Relaxed structures: Cmcm InVO4(001) on C2/m Zn2V2O7(110)

2 cells of InVO4(001) on 2 of Zn2V2O7(110), with [110] along [1-10]; the film is strained by +4.2% and +3.3% in the plane and −2.8% along its normal. The learned potential PET-MAD placed the film on the substrate, for up to three pairs of terminations. DFT then relaxed up to 6 Å on each side of the interface, with the rest of the substrate held and the rest of the film rigid, and the same atoms of each slab alone.

The interface (12 In, 104 O, 28 V and 16 Zn atoms), relaxed in r2SCAN+rVV10:
160
Lattice="-0.7805 5.263 0 -9.9352 0 0 0 0 53.76" pbc="T T F"
O -5.364 2.389 6.906
O -0.397 2.389 6.906
O -7.232 0.078 7.037
O -2.264 0.078 7.037
Zn -8.936 3.667 7.546
Zn -3.969 3.667 7.546
V -6.466 1.421 7.76
V -1.498 1.421 7.76
O -7.625 2.457 8.514
O -2.657 2.457 8.514
O -5.518 0.749 9.076
O -0.551 0.749 9.076
O -9.555 3.949 9.4
O -4.587 3.949 9.4
V -10.484 5.051 10.286
V -5.516 5.051 10.286
Zn -8.112 2.77 10.542
Zn -3.144 2.77 10.542
O -8.781 0.965 11.088
O -3.814 0.965 11.088
O -6.872 4.314 11.119
O -1.905 4.314 11.119
O -9.359 3.763 11.947
O -4.392 3.763 11.947
O -6.622 1.865 12.085
O -1.654 1.865 12.085
Zn -7.309 0.043 12.493
Zn -2.341 0.043 12.493
V -5.703 3.072 12.853
V -0.735 3.072 12.853
O -6.622 4.16 13.782
O -1.654 4.16 13.782
O -9.793 2.174 14.068
O -4.825 2.174 14.068
O -7.997 0.188 14.354
O -3.029 0.188 14.354
V -8.915 1.276 15.283
V -3.948 1.276 15.283
Zn -7.309 4.305 15.643
Zn -2.341 4.305 15.643
O -7.997 2.483 16.051
O -3.029 2.483 16.051
O -5.273 0.594 16.207
O -0.305 0.594 16.207
O -7.784 0.036 16.961
O -2.817 0.036 16.961
O -5.841 3.41 17.117
O -0.874 3.41 17.117
Zn -6.529 1.587 17.524
Zn -1.561 1.587 17.524
V -9.89 4.617 17.884
V -4.923 4.617 17.884
O -5.061 0.442 18.813
O -0.093 0.442 18.813
O -9.012 3.719 19.099
O -4.045 3.719 19.099
O -7.216 1.733 19.386
O -2.249 1.733 19.386
V -8.135 2.821 20.314
V -3.167 2.821 20.314
Zn -5.748 0.587 20.674
Zn -0.78 0.587 20.674
O -7.208 4.007 21.1
O -2.236 4.026 21.062
O -4.483 2.167 21.244
O -9.432 2.163 21.254
O -6.948 1.513 22.035
O -1.97 1.578 21.989
O -9.953 4.931 22.025
O -5.054 4.936 22.084
Zn -5.776 3.146 22.42
Zn -0.827 3.172 22.483
V -3.122 0.62 22.919
V -8.206 0.709 22.935
O -2.931 4.771 23.758
O -9.063 1.691 23.944
O -3.834 1.568 24.085
O -8.064 4.913 24.065
O -6.181 2.914 24.405
O -0.919 3.534 24.437
V -7.216 4.004 25.245
V -2.107 4.4 25.367
Zn -4.994 1.772 25.55
Zn -9.934 2.307 25.717
O -1.062 0.688 25.931
O -3.541 3.611 25.965
O -6.16 5.105 26.135
O -8.229 3.157 26.238
O -1.086 3.622 26.983
O -5.49 2.264 27.409
In -4.732 4.235 27.489
V -1.407 3.73 28.689
V -5.877 1.408 28.916
O -3.2 3.845 28.923
O -7.504 1.128 29.054
O -5.7 5.162 29.063
O -0.766 2.357 29.361
O -10.665 5.019 29.486
O -5.427 2.384 30.165
In -9.11 1.47 30.445
In -4.461 4.225 30.632
O -2.79 0.87 30.845
O -8.189 3.408 30.833
O -7.96 0.571 32.117
V -7.754 4.327 32.14
V -2.343 1.736 32.185
O -0.565 1.881 32.171
O -3.279 3.288 32.194
O -5.955 4.573 32.165
O -2.777 0.815 33.493
O -8.135 3.446 33.493
In -9.1 1.514 33.762
In -4.523 4.146 33.762
O -5.483 2.21 34.032
O -0.906 4.841 34.032
O -7.662 1.075 35.372
V -5.871 1.307 35.372
O -10.27 2.406 35.371
O -3.084 3.707 35.372
V -1.294 3.939 35.372
O -5.693 5.037 35.371
O -5.484 2.211 36.712
O -0.907 4.842 36.712
In -9.099 1.514 36.982
In -4.522 4.145 36.982
O -2.783 0.817 37.25
O -8.141 3.449 37.25
O -7.928 0.622 38.592
V -2.395 1.719 38.591
O -0.605 1.951 38.59
O -3.351 3.254 38.592
V -7.753 4.35 38.591
O -5.962 4.583 38.59
O -2.777 0.815 39.931
O -8.135 3.446 39.931
In -9.1 1.514 40.201
In -4.523 4.146 40.201
O -5.483 2.21 40.471
O -0.906 4.841 40.471
O -7.7 1.115 41.844
V -5.869 1.331 41.822
O -0.372 2.381 41.779
O -3.09 3.719 41.771
V -1.336 3.92 41.777
O -5.711 5.073 41.815
O -5.476 2.274 43.122
O -0.882 4.77 43.136
In -9.192 1.43 43.332
In -4.452 4.162 43.538
O -2.842 0.768 43.744
O -8.334 3.341 44.191
O -6.122 4.774 44.841
O -3.224 3.253 44.916
O -0.555 1.816 45.042
O -7.915 0.733 45.125
V -2.463 1.732 45.095
V -7.691 4.524 45.216
In -8.924 2.216 46.169
O -2.879 1.071 46.487
O -7.895 3.773 46.838

The strained slab of Cmcm InVO4(001) alone (12 In, 48 O and 12 V atoms), relaxed in r2SCAN+rVV10:
72
Lattice="-0.7805 5.263 0 -9.9352 0 0 0 0 33.6" pbc="T T F"
O -2.163 4.187 6.957
O -5.266 2.168 7.259
In -4.103 3.816 7.471
V -1.44 3.843 8.572
V -5.687 1.244 8.685
O -10.27 2.597 8.701
O -5.403 4.983 8.659
O -7.331 0.97 8.822
O -2.983 3.367 9.279
O -0.864 5.149 9.416
O -5.321 2.18 9.992
In -9.01 1.553 10.144
In -4.521 4.136 10.51
O -8.13 3.431 10.62
O -2.794 0.787 10.673
O -7.956 0.588 11.911
O -0.558 1.897 11.908
V -2.342 1.708 11.977
V -7.769 4.347 11.959
O -5.976 4.588 11.987
O -3.312 3.238 12.067
O -2.785 0.817 13.302
O -8.142 3.449 13.302
In -9.108 1.517 13.571
In -4.53 4.148 13.571
O -5.491 2.212 13.841
O -0.913 4.844 13.841
O -7.669 1.078 15.181
V -5.878 1.31 15.182
O -10.277 2.408 15.18
O -3.091 3.709 15.181
V -1.301 3.941 15.182
O -5.7 5.04 15.18
O -5.491 2.213 16.521
O -0.914 4.845 16.521
In -9.106 1.516 16.791
In -4.529 4.147 16.791
O -2.791 0.819 17.059
O -8.148 3.451 17.059
O -7.935 0.624 18.401
V -2.403 1.721 18.4
O -0.612 1.954 18.4
O -3.358 3.256 18.401
V -7.76 4.353 18.4
O -5.97 4.585 18.4
O -2.785 0.817 19.741
O -8.142 3.449 19.741
In -9.108 1.517 20.01
In -4.53 4.148 20.01
O -5.491 2.212 20.28
O -0.913 4.844 20.28
V -5.876 1.333 21.631
O -0.379 2.383 21.588
O -3.097 3.721 21.581
V -1.343 3.922 21.587
O -5.718 5.075 21.624
O -7.707 1.117 21.653
O -5.483 2.276 22.931
O -0.889 4.772 22.946
In -9.199 1.433 23.141
In -4.459 4.164 23.348
O -2.849 0.77 23.553
O -8.341 3.343 24
O -3.232 3.255 24.725
O -6.13 4.776 24.651
O -7.922 0.736 24.935
V -2.47 1.734 24.904
O -0.563 1.819 24.851
V -7.698 4.526 25.025
In -8.932 2.218 25.979
O -2.886 1.073 26.296
O -7.902 3.776 26.647
